Relaxed surfaces of Zn2Tl3Ta3O14 (R-3m)

Miller indices refer to the conventional cell with roughly a = 7.4 Å, c = 17.6 Å. A slab's termination, or an adsorbate's site, needn't be the most stable one. Unless it was free, the lattice is the bulk crystal's, which may come from another functional.

A (11-20) slab (42 O, 9 Ta, 9 Tl and 6 Zn atoms), relaxed in r2SCAN+rVV10 with the first 30 atoms held:
66
Lattice="7.2345 0 0 -0.1811 10.2934 0 0 0 25.8867" pbc="T T F"
O 0.161 1.354 11.02
O 6.892 8.94 11.02
Ta 1.763 2.573 11.112
Tl 5.381 2.573 11.112
Tl 1.673 7.72 11.112
Ta 5.29 7.72 11.112
O 3.365 3.793 11.205
O 3.688 6.5 11.205
O 0.569 4.032 11.516
O 6.484 6.262 11.516
Tl 0 0 12.943
Zn 3.617 0 12.943
O 5.159 1.111 12.943
O 2.014 2.026 12.943
O 5.449 4.057 12.943
Ta -0.091 5.147 12.943
Zn 3.527 5.147 12.943
O 1.605 6.237 12.943
O 5.039 8.267 12.943
O 1.894 9.183 12.943
O 0.569 4.032 14.37
O 6.484 6.262 14.37
O 3.365 3.793 14.682
O 3.688 6.5 14.682
Ta 1.763 2.573 14.774
Tl 5.381 2.573 14.774
Tl 1.673 7.72 14.774
Ta 5.29 7.72 14.774
O 0.161 1.354 14.867
O 6.892 8.94 14.867
Ta 1.615 2.315 7.492
Tl 5.432 2.664 7.481
O 0.299 1.16 7.626
O 3.106 1.3 7.591
O 4.589 9.309 7.906
O 5.926 9.177 7.973
O 1.571 3.173 9.085
O 1.684 9.523 9.129
Ta 3.406 10.244 9.212
O 5.249 1.209 9.344
O 5.428 6.976 9.315
O 5.534 4.187 9.361
Tl 3.568 5.297 9.431
Zn 6.952 10.234 9.41
Zn 6.88 5.614 9.505
O 1.494 6.198 9.466
O 2.952 1.198 10.567
O 4.039 9.17 10.645
O 4.039 9.17 15.241
O 2.952 1.198 15.32
Zn 6.88 5.614 16.382
O 1.494 6.198 16.421
O 5.249 1.209 16.543
O 5.534 4.187 16.525
Tl 3.568 5.297 16.456
Zn 6.952 10.234 16.477
O 5.428 6.976 16.572
Ta 3.406 10.244 16.675
O 1.571 3.173 16.802
O 1.684 9.523 16.757
O 5.926 9.177 17.914
O 4.589 9.309 17.981
O 0.299 1.16 18.261
O 3.106 1.3 18.296
Ta 1.615 2.315 18.395
Tl 5.432 2.664 18.406

A (11-23) slab (56 O, 12 Ta, 12 Tl and 8 Zn atoms), relaxed in r2SCAN+rVV10 with the first 38 atoms held:
88
Lattice="7.2345 0 0 -3.5267 12.1325 0 0 0 27.9841" pbc="T T F"
Tl 1.854 2.75 11.623
Ta 5.471 2.75 11.623
O -0.569 6.319 11.561
Zn 0.091 8.816 11.623
Tl 3.708 8.816 11.623
O 0.75 11.313 11.684
O 3.546 11.132 12.032
O 1.786 5.037 12.189
O -1.451 9.287 12.628
O 3.869 3.351 12.688
O -0.569 3.734 12.772
O 5.722 1.324 12.895
Ta 0.091 5.5 13.176
Zn 3.708 5.5 13.176
Tl -1.673 11.566 13.176
Ta 1.944 11.566 13.176
O 1.694 9.676 13.457
O 0.75 7.265 13.58
O 1.632 1.712 13.724
O 3.546 7.648 13.664
O -1.605 5.962 14.163
O 0.343 12 14.32
Zn 0.091 2.183 14.73
Tl 3.708 2.183 14.73
Tl -1.673 8.25 14.73
Ta 1.944 8.25 14.73
O 3.138 11.819 14.668
O 0.75 4.68 14.791
O 3.546 4.499 15.139
O -1.741 10.537 15.296
O 5.783 2.655 15.736
O 0.343 8.851 15.795
O 3.138 9.234 15.879
O 2.195 6.823 16.002
Ta 1.944 4.933 16.283
Tl 5.562 4.933 16.283
Zn 0.181 10.999 16.283
Ta 3.798 10.999 16.283
O 0.328 9.15 7.521
O 5.612 3.071 7.754
O 4.189 9.896 7.959
O -0.743 11.665 8.368
Tl 2.171 9.617 8.511
Ta -1.208 9.725 8.454
Tl 0.136 3.451 8.648
Zn 4.112 3.699 8.779
O 4.026 5.713 8.794
O 0.094 5.755 9.093
O 2.13 3.623 9.437
O -1.658 8.019 9.356
O 2.055 11.647 9.407
Ta -1.649 6.201 9.911
Ta 0.179 12.065 10.016
Tl 2.127 6.006 10.096
O -0.559 10.078 10.176
O 4.258 1.748 10.339
Zn -0.011 0.156 10.416
O 5.376 4.229 10.398
O 1.825 8.404 10.495
O -0.148 2.089 10.601
O 1.973 0.453 10.991
O 4.031 6.552 11.282
O 1.019 0.511 16.717
O 3.535 0.997 16.802
O -1.956 7.239 16.791
O 1.877 3.167 16.985
O 2.261 11.559 17.327
O 0.294 5.455 17.362
Zn 3.487 7.47 17.559
O -2.645 9.9 17.749
Tl 5.391 1.691 17.792
O 3.238 5.446 17.793
Tl -0.058 7.767 17.899
Ta 1.893 1.46 18.164
O -0.012 10.289 18.187
O 5.371 3.914 18.289
O 1.978 8.08 18.55
O 0.153 2.04 18.749
Zn -0.03 4.097 18.945
O 3.397 2.295 19.141
Tl 1.86 10.16 19.148
Ta 3.387 4.265 19.356
Ta -1.897 10.206 19.388
O -1.48 12.104 19.364
O 1.584 4.38 19.832
O -1.101 8.594 19.806
O 3.623 10.3 20.225
O 4.304 4.923 20.692

A (21-31) slab (70 O, 15 Ta, 15 Tl and 10 Zn atoms), relaxed in r2SCAN+rVV10 with the first 42 atoms held:
110
Lattice="7.2345 0 0 3.3457 15.8685 0 0 0 26.5762" pbc="T T F"
Zn 3.527 4.163 11.27
Ta 7.144 4.163 11.27
Tl 5.2 12.097 11.27
Ta 8.817 12.097 11.27
O 1.605 5.223 11.521
O 3.184 13.262 11.641
O 5.039 7.199 11.99
O 7.623 13.422 11.999
O 1.894 8.089 12.201
O 0.161 0.028 12.266
O 7.804 2.748 12.401
Ta 1.763 1.236 12.458
Tl 5.381 1.236 12.458
Zn 3.436 9.17 12.458
Tl 7.053 9.17 12.458
O 6.303 15.592 12.514
O 3.365 2.444 12.649
O 4.978 10.251 12.714
O 6.484 4.918 12.916
O 9.068 11.142 12.925
O 3.688 5.078 13.274
O 5.268 13.118 13.394
Tl 1.673 6.244 13.645
Ta 5.29 6.244 13.645
Zn 3.346 14.178 13.645
Ta 6.963 14.178 13.645
O 8.658 15.239 13.897
O 6.892 7.409 14.017
O 1.512 1.346 14.366
O 4.096 7.57 14.375
O 5.602 2.236 14.577
O 7.215 10.043 14.642
Tl 3.527 3.317 14.833
Zn 7.144 3.317 14.833
Tl 5.2 11.252 14.833
Ta 8.817 11.252 14.833
O 7.623 12.764 14.777
O 2.776 9.739 14.89
O 3.184 12.46 15.025
O 1.451 4.398 15.09
O 5.541 5.289 15.301
O 6.303 14.934 15.291
O 8.11 13.82 6.677
O 2.317 1.809 7.391
O 2.633 10.909 7.384
O 3.637 13.456 7.568
Ta 9.043 12.729 7.678
O 5.304 3.72 7.797
O 7.29 11.55 7.899
Tl 5.509 12.654 7.895
Tl 3.514 4.791 8.048
O 1.649 5.727 8.101
O 5.715 6.449 8.136
Zn 6.981 5.02 8.163
O 7.158 0.817 8.868
Ta 3.171 9.912 8.88
Ta 1.589 1.998 8.979
O 4.083 8.296 8.968
O 8.742 8.888 8.982
Tl 5.193 2.006 9.082
Zn 6.988 10.025 9.171
O 4.914 10.873 9.207
O 7.63 3.484 9.37
O 8.835 13.173 9.535
O 3.104 3.105 9.635
Ta 5.298 7.075 9.897
O 5.433 13.847 9.901
O 3.786 5.834 10.118
Tl 1.707 6.965 10.07
Tl 3.305 14.969 10.169
O 6.72 5.787 10.315
O 4.996 0.256 10.438
O 2.076 0.823 10.444
O 6.498 8.543 10.357
Zn 6.76 15.068 10.519
O 2.729 10.648 10.571
O 7.209 11.075 10.892
O 5.47 3.178 11.046
O 3.664 15.059 15.439
O 1.883 7.224 15.687
Zn 7.335 8.238 15.913
Tl 5.525 0.393 15.961
Ta 3.526 8.33 16.108
Ta 1.694 0.356 16.225
O 4.946 9.63 16.29
O 3.254 1.661 16.375
O 6.539 3.67 16.696
O 8.598 11.549 16.787
O 5.507 12.473 16.843
O 7.392 1.299 17.04
Zn 6.87 13.859 17
Tl 1.764 5.368 17.106
Tl 3.4 13.36 17.077
O 3.645 4.401 17.237
Ta 5.549 5.405 17.247
O 4.497 6.996 17.172
O 8.693 14.482 17.21
O 7.181 6.417 17.289
O 7.316 9.314 17.536
O 2.602 8.848 17.745
O 5.454 15.173 17.699
Zn 3.357 2.587 18.195
Ta 8.831 10.43 18.24
Tl 5.598 10.69 18.201
Ta 6.799 2.793 18.321
O 3.409 11.357 18.52
O 5.154 1.926 18.636
O 1.46 3.03 18.672
O 6.022 4.503 18.904
O 7.511 11.03 19.419

A (01-15) slab (56 O, 12 Ta, 12 Tl and 8 Zn atoms), relaxed in r2SCAN+rVV10 with the first 29 atoms held:
88
Lattice="7.3245 0 0 3.6622 12.0923 0 0 0 27.2166" pbc="T T F"
O 1.924 1.431 11.503
O 5.401 1.431 11.503
O 5.897 8.748 11.985
O 8.752 8.748 11.985
O 3.662 7.507 12.408
O 3.662 3.204 12.629
O 7.324 3.352 12.675
Zn 3.662 1.001 12.797
Tl 7.324 1.001 12.797
Ta 5.493 7.047 12.797
Ta 9.156 7.047 12.797
O 3.662 10.742 12.919
O 7.324 10.89 12.965
O 7.324 6.587 13.185
O 2.235 5.346 13.608
O 5.089 5.346 13.608
O 1.924 0.571 14.09
O 5.401 0.571 14.09
Ta 3.662 4.274 14.336
Zn 7.324 4.274 14.336
Tl 5.493 10.32 14.336
Tl 9.156 10.32 14.336
O 5.401 7.977 14.582
O 9.248 7.977 14.582
O 2.235 3.202 15.065
O 5.089 3.202 15.065
O 7.324 1.961 15.488
O 3.662 9.75 15.708
O 7.324 9.898 15.754
O 7.325 3.933 6.834
O 5.328 11.172 8.203
O 9.323 11.174 8.204
Ta 7.325 3 8.286
O 1.794 2.198 8.374
O 5.529 2.201 8.377
O 9.107 7.026 8.444
O 5.564 7.022 8.458
Tl 5.442 9.1 8.478
Tl 9.222 9.103 8.477
Zn 3.66 2.796 8.565
O 3.662 0.9 9.374
Ta 1.836 0.387 9.591
Ta 5.489 0.39 9.589
O 7.325 0.956 9.638
Tl 3.667 6.429 9.61
Zn 7.335 6.416 9.609
O 7.332 8.883 9.622
O 7.324 4.256 9.699
O 3.669 8.789 9.821
O 3.66 4.185 9.893
O 5.815 11.016 10.73
O 8.832 11.023 10.732
O 5.635 6.036 11.038
O 9.002 6.046 11.026
Ta 7.331 9.887 11.324
Tl 1.843 3.774 11.378
Tl 5.481 3.765 11.37
Zn 3.688 9.493 11.546
Tl 7.281 7.553 15.787
Zn 3.732 7.704 15.776
Ta 1.819 1.439 15.873
Ta 5.528 1.497 15.881
O 7.269 5.313 15.929
O 3.553 5.534 15.974
O 3.67 1.039 16.2
O 5.092 11.771 16.628
O 9.527 11.804 16.603
O 5.334 7.444 17.24
Tl 1.852 4.744 17.303
Zn 7.623 11.151 17.302
O 8.894 7.209 17.424
O 1.703 2.297 17.586
O 5.676 2.374 17.624
Ta 3.7 11.042 17.722
Tl 5.573 4.763 17.805
O 9.266 9.92 18.253
O 3.619 4.021 18.549
Zn 7.379 2.251 18.589
O 7.527 4.25 18.642
O 4.683 9.727 18.654
Tl 3.66 1.945 18.767
O 7.313 0.34 18.895
Ta 8.941 8.262 18.934
O 7.32 12.055 18.95
Ta 5.24 7.839 19.052
O 7.113 8.266 19.534
O 5.318 6.096 19.588
O 3.237 7.807 19.712

A (21-31) slab (112 O, 24 Ta, 24 Tl and 16 Zn atoms), relaxed in r2SCAN+rVV10 with the first 65 atoms held:
176
Lattice="7.2345 0 0 3.3457 15.8685 0 0 0 33.703" pbc="T T F"
O 5.268 13.118 13.394
Tl 1.673 6.244 13.645
Ta 5.29 6.244 13.645
Zn 3.346 14.178 13.645
Ta 6.963 14.178 13.645
O 8.658 15.239 13.897
O 6.892 7.409 14.017
O 1.512 1.346 14.366
O 4.096 7.57 14.375
O 5.602 2.236 14.577
O 7.215 10.043 14.642
Tl 3.527 3.317 14.833
Zn 7.144 3.317 14.833
Tl 5.2 11.252 14.833
Ta 8.817 11.252 14.833
O 7.623 12.764 14.777
O 2.776 9.739 14.89
O 3.184 12.46 15.025
O 1.451 4.398 15.09
O 5.541 5.289 15.301
O 6.303 14.934 15.291
O 3.507 15.094 15.65
O 1.741 7.265 15.769
Ta 1.763 0.391 16.021
Tl 5.381 0.391 16.021
Ta 3.436 8.325 16.021
Zn 7.053 8.325 16.021
O 5.132 9.386 16.272
O 3.365 1.556 16.392
O 8.566 11.361 16.741
O 0.569 1.717 16.751
O 3.688 4.19 17.017
O 5.421 12.252 16.952
Tl 1.673 5.399 17.209
Ta 5.29 5.399 17.209
O 4.096 6.911 17.152
Tl 3.346 13.333 17.209
Zn 6.963 13.333 17.209
O 6.484 3.886 17.265
O 6.892 6.607 17.4
O 8.505 14.414 17.465
O 2.776 9.081 17.667
O 5.36 15.304 17.676
O 7.215 9.241 18.025
O 5.449 1.412 18.145
Zn 3.527 2.472 18.397
Ta 7.144 2.472 18.397
Tl 5.2 10.406 18.397
Ta 8.817 10.406 18.397
O 1.605 3.533 18.648
O 3.184 11.572 18.768
O 5.039 5.508 19.117
O 7.623 11.732 19.126
O 1.894 6.399 19.328
O 3.507 14.206 19.393
O 0.569 1.058 19.528
Zn 3.436 7.48 19.584
Tl 7.053 7.48 19.584
O 6.303 13.902 19.641
Ta 5.109 15.414 19.584
Tl 8.726 15.414 19.584
O 3.365 0.754 19.776
O 4.978 8.561 19.841
O 6.484 3.228 20.042
O 9.068 9.451 20.052
O 8.209 13.744 6.616
O 2.651 10.874 7.346
O 2.242 2.038 7.535
O 3.671 13.409 7.634
Ta 9.074 12.701 7.71
O 5.191 3.61 7.825
Tl 3.397 4.607 8.048
O 7.333 11.54 8
Tl 5.53 12.607 7.988
Zn 7.02 4.99 8.104
O 1.664 5.71 8.07
O 5.768 6.39 8.094
Ta 3.178 9.886 8.837
O 4.075 8.243 8.878
O 7.148 0.825 8.98
O 8.753 8.88 9.086
Tl 5.171 2.013 9.214
Ta 1.543 2.068 9.154
O 4.939 10.779 9.212
O 7.515 3.534 9.31
Zn 6.987 10.025 9.263
O 8.797 13.292 9.537
Ta 5.279 7.027 9.792
O 3.06 3.108 9.853
O 5.425 13.731 9.993
O 3.791 5.792 10.066
Tl 1.774 6.922 10.077
Tl 3.342 14.97 10.213
O 6.876 5.874 10.289
O 2.103 0.672 10.435
O 6.381 8.548 10.364
O 2.699 10.837 10.404
Zn 6.797 14.995 10.531
O 4.993 0.306 10.559
O 7.17 11.066 11.038
O 5.451 3.263 11.178
Ta 8.766 12.15 11.239
Ta 7.098 4.262 11.278
Tl 5.045 11.994 11.351
Zn 3.478 4.174 11.494
O 0.837 2.663 11.692
O 1.674 5.2 11.651
O 3.143 13.336 11.71
O 5.106 6.97 11.894
O 7.65 13.542 11.927
O 1.822 8.11 12.211
O 0.151 0.085 12.4
Ta 1.768 1.202 12.453
Tl 6.888 9.039 12.466
O 6.274 15.566 12.532
Tl 5.369 1.246 12.566
O 3.363 2.36 12.745
Zn 3.199 9.267 12.817
O 4.859 10.227 12.753
O 9.173 11.236 12.882
O 6.608 4.795 13.033
O 3.734 5.02 13.358
O 3.757 3.479 20.192
O 5.281 11.466 20.479
Tl 1.787 4.458 20.718
Zn 3.447 12.463 20.717
Ta 5.283 4.587 20.83
Ta 7.015 12.506 20.803
O 8.778 13.376 20.92
O 7.085 5.499 21.171
O 4.765 15.547 21.527
O 5.615 0.362 21.628
O 7.159 8.325 21.601
O 4.49 6.096 21.694
O 7.512 10.981 21.841
Zn 7.401 1.309 21.856
Tl 3.658 1.599 21.859
Tl 5.283 9.641 21.905
Ta 8.807 9.485 21.96
O 3.153 10.637 22.01
O 1.67 2.583 22.072
O 4.982 3.462 22.432
O 2.525 7.911 22.353
O 6.508 13.493 22.386
O 3.804 13.264 22.601
O 2.219 5.382 22.868
Zn 7.559 6.261 22.909
Tl 8.964 14.444 22.966
Ta 5.138 14.584 23.387
O 3.174 0.144 23.524
Ta 3.665 6.665 23.467
O 4.915 8.141 23.525
O 6.556 1.944 23.654
O 8.47 9.931 23.898
O 5.47 10.886 23.931
O 7.207 4.564 24.07
Tl 3.301 11.607 24.103
Zn 6.872 12.192 24.114
O 3.488 15.422 24.1
Tl 1.811 3.538 24.161
O 7.524 7.468 24.33
O 8.682 12.803 24.287
Ta 5.511 3.635 24.353
O 4.704 5.36 24.446
O 3.677 2.785 24.738
O 5.618 13.6 24.856
O 2.788 7.222 25.107
Ta 8.626 8.606 25.207
Ta 6.834 1.058 25.324
Zn 3.392 0.883 25.397
Tl 5.313 9.243 25.442
O 3.239 9.84 25.559
O 5.206 0.261 25.797
O 1.449 1.234 25.79
O 6.169 2.815 25.938
O 7.214 9.116 26.41

A (01-15) slab (84 O, 18 Ta, 18 Tl and 12 Zn atoms), relaxed in r2SCAN+rVV10 with the first 46 atoms held:
132
Lattice="7.3245 0 0 3.6622 12.0923 0 0 0 33.3749" pbc="T T F"
O 2.235 5.346 13.608
O 5.089 5.346 13.608
O 1.924 0.571 14.09
O 5.401 0.571 14.09
Ta 3.662 4.274 14.336
Zn 7.324 4.274 14.336
Tl 5.493 10.32 14.336
Tl 9.156 10.32 14.336
O 5.401 7.977 14.582
O 9.248 7.977 14.582
O 2.235 3.202 15.065
O 5.089 3.202 15.065
O 7.324 1.961 15.488
O 3.662 9.75 15.708
O 7.324 9.898 15.754
Ta 1.831 1.501 15.876
Ta 5.493 1.501 15.876
Zn 3.662 7.547 15.876
Tl 7.324 7.547 15.876
O 7.324 5.197 15.998
O 3.662 5.344 16.044
O 3.662 1.041 16.264
O 5.089 11.892 16.687
O 9.56 11.892 16.687
O 5.401 7.117 17.17
O 9.248 7.117 17.17
Tl 1.831 4.775 17.416
Tl 5.493 4.775 17.416
Ta 3.662 10.821 17.416
Zn 7.324 10.821 17.416
O 1.739 2.432 17.662
O 5.586 2.432 17.662
O 5.089 9.749 18.144
O 9.56 9.749 18.144
O 7.324 8.508 18.567
O 7.324 4.205 18.787
O 3.662 4.352 18.833
Tl 3.662 2.002 18.955
Zn 7.324 2.002 18.955
Ta 5.493 8.048 18.955
Ta 9.156 8.048 18.955
O 7.324 11.743 19.077
O 3.662 11.891 19.123
O 3.662 7.588 19.344
O 5.897 6.347 19.767
O 8.752 6.347 19.767
O 7.323 3.811 6.717
O 5.435 11.033 8.117
O 9.191 11.034 8.101
Ta 7.323 2.96 8.219
O 1.86 2.28 8.323
O 5.463 2.292 8.333
Tl 9.18 9.01 8.436
Zn 3.661 2.874 8.543
O 9.086 6.949 8.471
O 5.565 6.957 8.506
Tl 5.465 9.017 8.486
O 7.319 0.816 8.851
O 3.664 0.843 9.187
Ta 1.826 0.4 9.373
Ta 5.495 0.386 9.375
O 7.334 4.252 9.623
Zn 7.325 6.35 9.615
Tl 3.654 6.444 9.677
O 7.342 8.886 9.693
O 3.645 8.781 9.814
O 3.643 4.197 9.98
O 5.856 11.124 10.691
O 8.849 11.113 10.701
O 1.53 1.497 11.059
O 5.776 1.512 11.066
O 5.68 6.014 11.074
O 8.955 6.046 11.066
Tl 1.809 3.748 11.323
Tl 5.507 3.748 11.326
Ta 7.318 9.999 11.296
Zn 3.477 9.483 11.554
O 5.973 8.781 12.005
O 8.771 8.824 12.008
O 3.661 7.515 12.383
Tl 7.32 0.969 12.692
O 3.657 2.985 12.68
O 7.333 3.368 12.685
Ta 5.509 7.067 12.799
Ta 9.115 7.053 12.807
O 3.66 10.749 12.959
Zn 3.662 0.964 13.126
O 7.328 10.93 13.062
O 7.322 6.63 13.256
O 5.628 1.544 20.17
O 1.746 1.594 20.164
Zn 3.248 5.298 20.496
Ta 7.279 5.342 20.588
Tl 9.152 11.349 20.611
Tl 5.571 11.352 20.605
O 9.085 8.975 20.72
O 5.605 8.921 20.768
O 1.484 4.253 21.201
O 3.737 2.897 21.431
O 6.035 4.163 21.359
Tl 3.644 8.546 21.926
Zn 7.416 8.686 21.918
Ta 5.525 2.382 21.986
Ta 1.926 2.505 21.951
O 7.35 10.711 21.97
O 3.723 10.889 21.954
O 3.522 6.293 22.15
O 7.211 6.59 22.147
O 7.398 2.002 22.286
O 2.28 0.73 22.719
O 5.141 0.635 22.785
O 9.04 8.505 23.391
Zn 0.363 0.057 23.454
Tl 5.518 5.707 23.487
O 5.215 8.165 23.608
O 5.366 3.219 23.706
O 2.113 3.373 23.695
Tl 2.008 5.743 23.934
Ta 7.396 12.01 23.898
O 5.642 10.902 24.396
O 7.345 4.993 24.615
Tl 7.383 2.937 24.847
Zn 3.758 3.211 24.763
O 3.936 5.193 24.866
O 8.383 10.735 24.87
O 7.396 0.969 25.087
O 3.664 1.315 25.06
Ta 5.303 9.244 25.09
Ta 8.939 8.834 25.201
O 9.019 7.067 25.682
O 3.482 9.256 25.713
O 6.93 8.781 25.853

A (11-20) slab (70 O, 15 Ta, 15 Tl and 10 Zn atoms), relaxed in r2SCAN+rVV10 with the first 34 atoms held:
110
Lattice="7.2345 0 0 -0.1811 10.2934 0 0 0 33.2112" pbc="T T F"
O 0.569 4.032 14.37
O 6.484 6.262 14.37
O 3.365 3.793 14.682
O 3.688 6.5 14.682
Ta 1.763 2.573 14.774
Tl 5.381 2.573 14.774
Tl 1.673 7.72 14.774
Ta 5.29 7.72 14.774
O 0.161 1.354 14.867
O 6.892 8.94 14.867
O 2.957 1.115 15.179
O 4.096 9.178 15.179
Zn 0 0 16.606
Ta 3.617 0 16.606
O 5.313 1.09 16.606
O 1.512 3.121 16.606
O 5.602 4.036 16.606
Zn -0.091 5.147 16.606
Tl 3.527 5.147 16.606
O 1.451 6.258 16.606
O 5.541 7.173 16.606
O 1.741 9.203 16.606
O 2.957 1.115 18.033
O 4.096 9.178 18.033
O 0.161 1.354 18.344
O 6.892 8.94 18.344
Ta 1.763 2.573 18.437
Tl 5.381 2.573 18.437
Tl 1.673 7.72 18.437
Ta 5.29 7.72 18.437
O 3.365 3.793 18.529
O 3.688 6.5 18.529
O 0.569 4.032 18.841
O 6.484 6.262 18.841
O 3.194 1.442 7.55
Ta 1.716 2.489 7.467
Tl 5.498 2.829 7.573
O 0.392 1.356 7.662
O 5.999 9.26 8.026
O 4.642 9.393 7.967
O 1.714 3.407 9.023
O 1.73 9.674 9.147
Ta 3.629 0.095 9.164
O 5.327 6.925 9.344
Zn 7.189 0.076 9.417
O 5.365 1.28 9.354
O 5.364 4.221 9.552
O 1.494 6.293 9.608
Tl 3.496 5.38 9.748
Zn 6.891 5.502 9.793
O 3.056 1.508 10.387
O 4.041 9.343 10.675
O 0.253 1.416 11.013
Ta 5.266 7.848 10.969
O 6.91 8.984 11.022
Tl 5.298 2.545 11.169
Ta 1.761 2.665 11.156
Tl 1.669 7.835 11.16
O 0.477 4.131 11.328
O 3.194 3.981 11.515
O 3.685 6.743 11.526
O 6.431 6.397 11.642
O 1.984 2.049 12.904
O 5.527 3.946 12.949
Ta 7.134 5.148 12.942
O 5.073 8.401 12.946
O 1.916 9.192 12.939
Tl 0.008 0.012 12.97
O 5.186 1.072 12.969
O 1.558 6.213 13.03
Zn 3.681 9.976 13.041
Zn 3.41 5.237 13.079
Zn 3.41 5.237 20.132
Tl 0.008 0.012 20.241
O 5.186 1.072 20.242
O 1.558 6.213 20.182
Zn 3.681 9.976 20.17
O 1.984 2.049 20.308
O 5.527 3.946 20.262
Ta 7.134 5.148 20.27
O 5.073 8.401 20.266
O 1.916 9.192 20.272
O 6.431 6.397 21.57
O 3.194 3.981 21.696
O 3.685 6.743 21.685
O 0.477 4.131 21.883
Tl 5.298 2.545 22.043
Ta 1.761 2.665 22.055
Tl 1.669 7.835 22.051
O 0.253 1.416 22.199
Ta 5.266 7.848 22.242
O 6.91 8.984 22.189
O 4.041 9.343 22.536
O 3.056 1.508 22.825
Zn 6.891 5.502 23.418
Tl 3.496 5.38 23.463
O 1.494 6.293 23.603
O 5.364 4.221 23.659
Zn 7.189 0.076 23.794
O 5.365 1.28 23.857
O 5.327 6.925 23.868
Ta 3.629 0.095 24.048
O 1.73 9.674 24.064
O 1.714 3.407 24.188
O 5.999 9.26 25.185
O 4.642 9.393 25.244
O 0.392 1.356 25.549
Tl 5.498 2.829 25.638
O 3.194 1.442 25.661
Ta 1.716 2.489 25.745

A (12-32) slab (70 O, 15 Ta, 15 Tl and 10 Zn atoms), relaxed in r2SCAN+rVV10 with the first 41 atoms held:
110
Lattice="10.295 0 0 -4.9566 11.4515 0 0 0 26.4645" pbc="T T F"
Ta 2.542 0.043 11.419
Tl 7.689 0.043 11.419
Ta 0.064 5.769 11.419
Tl 5.211 5.769 11.419
O -1.223 9.928 11.851
O 1.124 4.145 11.967
O 1.478 9.576 11.969
O 4.064 3.822 12.077
O 7.201 3.827 12.075
O -3.894 10.517 12.176
Zn 0 2.342 12.576
Zn 5.147 2.342 12.576
O 1.19 6.832 12.567
Tl -2.478 8.068 12.576
Ta 2.669 8.068 12.576
O 4.148 9.304 12.585
O -1.063 5.619 12.976
O 3.094 0.858 13.077
O 6.231 0.863 13.075
O 9.171 0.54 13.184
O 3.861 6.56 13.182
O 6.562 6.209 13.301
Tl 2.606 4.641 13.732
Ta 7.753 4.641 13.732
Tl 0.127 10.367 13.732
Ta 5.275 10.367 13.732
O 8.944 3.074 14.164
O 1.351 2.723 14.283
O 6.335 8.743 14.281
O -1.02 8.42 14.39
O 2.118 8.425 14.388
O 6.274 3.664 14.489
Ta 2.542 1.215 14.889
Tl 7.689 1.215 14.889
O 4.021 2.451 14.898
Zn 0.064 6.94 14.889
Zn 5.211 6.94 14.889
O -3.894 11.43 14.88
O 4.148 10.217 15.289
O -1.99 5.456 15.39
O 1.147 5.461 15.388
O -3.157 9.422 7.024
O 3.92 0.215 7.628
O 6.678 0.876 7.625
O -1.356 5.905 7.752
O 3.898 6.336 7.768
O 4.667 2.94 8.128
Tl 2.342 10.459 8.123
O 2.179 8.464 8.189
Ta -2.115 10.214 8.185
Zn 4.852 4.796 8.351
Zn -0.428 4.423 8.452
O 8.484 2.884 8.608
Ta 5.139 1.28 8.74
O 1 3.078 8.807
O -0.954 8.939 8.865
Ta 2.704 6.883 9.078
Tl -2.335 6.946 9.181
Tl -0.188 1.387 9.394
O 6.425 4.964 9.614
O 1.087 6.044 9.664
O -3.24 10.656 9.693
O 4.201 10.836 9.696
O 1.044 11.006 9.844
O 3.614 5.209 9.967
O 3.704 1.019 10.224
Ta 7.553 3.412 10.176
O 6.108 2.166 10.271
Tl 2.533 3.342 10.392
O -1.188 4.712 10.42
Zn 5.467 9.487 10.413
Zn 0.09 9.336 10.492
O 3.318 7.773 10.648
O 6.44 7.794 10.636
O -0.959 7.431 11.043
O 8.792 2.006 11.091
O 1.264 1.534 11.246
O -1.305 11.033 15.326
O 4.045 5.004 15.478
O 1.586 10.815 15.542
Tl -2.468 9.259 15.887
Tl -0.157 3.634 15.962
Ta 5.267 3.355 16.131
Ta 2.631 9.335 16.066
O 6.808 7.304 16.278
O 3.912 7.635 16.3
O 9.331 1.527 16.621
O 6.487 1.986 16.587
O 0.94 8.273 16.63
Zn 0.205 0.071 16.82
O 2.035 1.235 16.849
Tl 2.728 5.701 16.963
O 6.123 4.76 17.068
Ta 7.615 5.891 17.373
O -3.885 9.973 17.442
O 1.32 3.944 17.683
O 4.176 3.093 17.779
O -1.645 4.171 17.763
Tl 5.317 8.192 17.928
O 3.137 9.623 17.896
O -1.043 6.901 18.021
Ta 2.431 2.505 18.201
Tl 7.979 2.291 18.342
Ta 0.582 7.766 18.371
O 2.03 6.645 18.719
O 6.603 6.724 18.785
Zn 1.944 10.647 19.076
O 0.624 9.31 19.354
O 7.351 0.881 19.6
O 2.101 1.913 19.805
